Relaxed structures: I4/mcm Ni2B(101) on Fm-3m Cu(111)

4 cells of Ni2B(101) on 12 of Cu(111), with [010] along [10-1]; the film is strained by +2.5% and +1.4% in the plane and −1.7% along its normal. The learned potential PET-MAD placed the film on the substrate, for up to three pairs of terminations. DFT then relaxed up to 6 Å on each side of the interface, with the rest of the substrate held and the rest of the film rigid, and the same atoms of each slab alone.

The interface (28 B, 72 Cu and 56 Ni atoms), relaxed in r2SCAN+rVV10:
156
Lattice="-5.0479 0 0 0 -13.1148 0 0 0 35.84" pbc="T T F"
Cu -3.785 -12.391 7.036
Cu -1.261 -12.391 7.036
Cu -5.047 -10.205 7.036
Cu -2.523 -10.205 7.036
Cu -3.785 -8.019 7.036
Cu -1.261 -8.019 7.036
Cu -5.047 -5.834 7.036
Cu -2.523 -5.834 7.036
Cu -3.785 -3.648 7.036
Cu -1.261 -3.648 7.036
Cu -5.047 -1.462 7.036
Cu -2.523 -1.462 7.036
Cu -2.524 -11.663 9.063
Cu 0 -11.663 9.063
Cu -3.786 -9.477 9.063
Cu -1.262 -9.477 9.063
Cu -2.524 -7.291 9.063
Cu 0 -7.291 9.063
Cu -3.786 -5.106 9.063
Cu -1.262 -5.106 9.063
Cu -2.524 -2.92 9.063
Cu 0 -2.92 9.063
Cu -3.786 -0.734 9.063
Cu -1.262 -0.734 9.063
Cu -5.043 -13.113 11.096
Cu -2.519 -13.113 11.096
Cu -3.781 -10.927 11.096
Cu -1.257 -10.927 11.096
Cu -5.043 -8.741 11.096
Cu -2.519 -8.741 11.096
Cu -3.781 -6.555 11.096
Cu -1.257 -6.555 11.096
Cu -5.043 -4.369 11.096
Cu -2.519 -4.369 11.096
Cu -3.781 -2.184 11.096
Cu -1.257 -2.184 11.096
Cu -3.771 -12.393 13.138
Cu -1.257 -12.382 13.136
Cu -2.543 -10.195 13.146
Cu -0.013 -10.18 13.131
Cu -2.524 -5.827 13.14
Cu -0.011 -5.837 13.125
Cu -3.768 -3.622 13.136
Cu -3.791 -7.995 13.178
Cu -1.271 -7.995 13.172
Cu -1.239 -3.634 13.152
Cu -5.033 -1.442 13.172
Cu -2.509 -1.442 13.158
Cu -5.008 -11.659 15.114
Cu -3.842 -5.119 15.107
Cu -2.507 -11.688 15.194
Cu -3.834 -9.457 15.21
Cu -1.32 -9.455 15.175
Cu -1.266 -5.133 15.177
Cu -5.002 -2.904 15.224
Cu -2.474 -2.885 15.186
Cu -2.532 -7.266 15.288
Cu -0.036 -7.279 15.287
Cu -3.742 -0.745 15.268
Cu -1.247 -0.726 15.25
Cu -2.644 -4.417 17.001
Cu -1.142 -10.95 17.083
Cu -5.026 -13.036 17.182
Cu -3.725 -10.93 17.196
Cu -0.092 -4.363 17.218
Cu -0.172 -8.767 17.262
Cu -2.667 -8.747 17.318
Cu -3.807 -6.476 17.273
Cu -1.151 -2.19 17.349
Cu -3.656 -2.267 17.358
Cu -2.48 -13.109 17.482
Cu -1.294 -6.489 17.743
Ni -2.167 -10.822 19.106
Ni -1.848 -4.276 19.089
Ni -4.575 -1.032 19.146
Ni -4.47 -7.68 19.168
B -0.377 -9.567 19.322
B -2.806 -6.285 19.318
B -0.312 -2.952 19.287
Ni -4.601 -11.474 19.423
Ni -4.361 -4.971 19.406
B -2.941 -12.762 19.461
Ni -1.927 -8.202 19.537
Ni -2.021 -1.574 19.505
Ni -3.706 -2.936 20.546
Ni -1.206 -12.722 20.598
Ni -3.722 -9.507 20.591
Ni -1.108 -6.171 20.556
B -2.82 -4.854 20.811
B -2.926 -11.432 20.87
B -0.331 -8.144 20.891
B -0.387 -1.579 20.864
Ni -1.201 -10.095 21.131
Ni -3.652 -6.779 21.15
Ni -1.164 -3.497 21.155
Ni -3.754 -0.246 21.187
Ni -4.517 -4.8 22.146
Ni -4.566 -11.352 22.171
Ni -1.997 -8.086 22.158
Ni -2.033 -1.517 22.161
B -2.878 -10.032 22.427
B -0.33 -6.741 22.421
B -2.865 -3.474 22.412
B -0.373 -0.182 22.445
Ni -2.034 -11.965 22.703
Ni -4.53 -8.693 22.692
Ni -2.002 -5.417 22.669
Ni -4.535 -2.143 22.679
Ni -1.193 -9.97 23.73
Ni -3.717 -6.691 23.73
Ni -1.193 -3.412 23.73
Ni -3.717 -0.133 23.73
B -0.338 -11.915 23.993
B -2.862 -8.637 23.993
B -0.338 -5.358 23.993
B -2.862 -2.079 23.993
Ni -3.72 -10.579 24.259
Ni -1.196 -7.301 24.259
Ni -3.72 -4.022 24.259
Ni -1.196 -0.743 24.259
Ni -2.012 -11.853 25.304
Ni -4.536 -8.575 25.304
Ni -2.012 -5.296 25.304
Ni -4.536 -2.017 25.304
B -0.356 -10.521 25.568
B -2.88 -7.242 25.568
B -0.356 -3.963 25.568
B -2.88 -0.685 25.568
Ni -4.54 -12.466 25.812
Ni -2.016 -9.188 25.812
Ni -4.54 -5.909 25.812
Ni -2.016 -2.63 25.812
Ni -3.705 -10.465 26.82
Ni -1.181 -7.186 26.82
Ni -3.705 -3.908 26.82
Ni -1.181 -0.629 26.82
B -2.874 -12.407 27.153
B -0.35 -9.129 27.153
B -2.874 -5.85 27.153
B -0.35 -2.571 27.153
Ni -1.171 -11.081 27.433
Ni -3.695 -7.803 27.433
Ni -1.171 -4.524 27.433
Ni -3.695 -1.245 27.433
Ni -4.466 -12.348 28.456
Ni -1.942 -9.07 28.456
Ni -4.466 -5.791 28.456
Ni -1.942 -2.512 28.456
B -2.884 -11.024 28.605
B -0.36 -7.746 28.605
B -2.884 -4.467 28.605
B -0.36 -1.188 28.605
Ni -1.998 -12.931 28.859
Ni -4.522 -9.652 28.859
Ni -1.998 -6.373 28.859
Ni -4.522 -3.094 28.859

The strained slab of I4/mcm Ni2B(101) alone (28 B and 56 Ni atoms), relaxed in r2SCAN+rVV10:
84
Lattice="-5.0479 0 0 0 -13.1148 0 0 0 23.04" pbc="T T F"
Ni -2.028 -10.857 6.643
Ni -4.552 -7.579 6.643
Ni -2.028 -4.299 6.643
Ni -4.553 -1.021 6.643
B -2.897 -12.769 6.915
B -0.373 -9.49 6.915
B -2.897 -6.212 6.915
B -0.374 -2.933 6.915
Ni -4.485 -11.456 7.062
Ni -1.961 -8.178 7.062
Ni -4.484 -4.899 7.061
Ni -1.962 -1.62 7.062
Ni -1.19 -12.722 8.084
Ni -3.714 -9.443 8.084
Ni -1.19 -6.164 8.084
Ni -3.715 -2.886 8.084
B -2.885 -11.392 8.361
B -0.361 -8.113 8.362
B -2.885 -4.834 8.361
B -0.362 -1.556 8.361
Ni -1.199 -10.071 8.676
Ni -3.722 -6.792 8.677
Ni -1.199 -3.513 8.677
Ni -3.723 -0.235 8.676
Ni -4.548 -11.342 9.691
Ni -2.024 -8.063 9.691
Ni -4.548 -4.784 9.691
Ni -2.024 -1.505 9.691
B -2.891 -10.005 9.955
B -0.367 -6.726 9.955
B -2.891 -3.447 9.955
B -0.367 -0.168 9.955
Ni -2.025 -11.951 10.202
Ni -4.549 -8.673 10.202
Ni -2.025 -5.394 10.202
Ni -4.549 -2.115 10.202
Ni -1.205 -9.945 11.256
Ni -3.729 -6.667 11.256
Ni -1.205 -3.388 11.256
Ni -3.729 -0.109 11.256
B -0.351 -11.891 11.519
B -2.875 -8.613 11.519
B -0.351 -5.334 11.519
B -2.875 -2.055 11.519
Ni -3.733 -10.555 11.785
Ni -1.209 -7.276 11.785
Ni -3.733 -3.998 11.785
Ni -1.209 -0.719 11.785
Ni -2.024 -11.829 12.83
Ni -4.548 -8.55 12.83
Ni -2.024 -5.272 12.83
Ni -4.548 -1.993 12.83
B -0.368 -10.496 13.095
B -2.892 -7.218 13.095
B -0.368 -3.939 13.095
B -2.892 -0.66 13.095
Ni -4.553 -12.442 13.338
Ni -2.029 -9.163 13.338
Ni -4.553 -5.885 13.338
Ni -2.029 -2.606 13.338
Ni -3.718 -10.441 14.346
Ni -1.194 -7.162 14.346
Ni -3.718 -3.883 14.346
Ni -1.194 -0.605 14.346
B -2.886 -12.383 14.679
B -0.362 -9.105 14.679
B -2.886 -5.826 14.679
B -0.362 -2.547 14.679
Ni -1.184 -11.057 14.959
Ni -3.708 -7.779 14.959
Ni -1.184 -4.5 14.959
Ni -3.708 -1.221 14.959
Ni -4.479 -12.324 15.983
Ni -1.955 -9.046 15.983
Ni -4.479 -5.767 15.983
Ni -1.955 -2.488 15.983
B -2.896 -11 16.131
B -0.372 -7.722 16.131
B -2.896 -4.443 16.131
B -0.372 -1.164 16.131
Ni -2.011 -12.906 16.385
Ni -4.535 -9.628 16.385
Ni -2.011 -6.349 16.385
Ni -4.535 -3.07 16.385
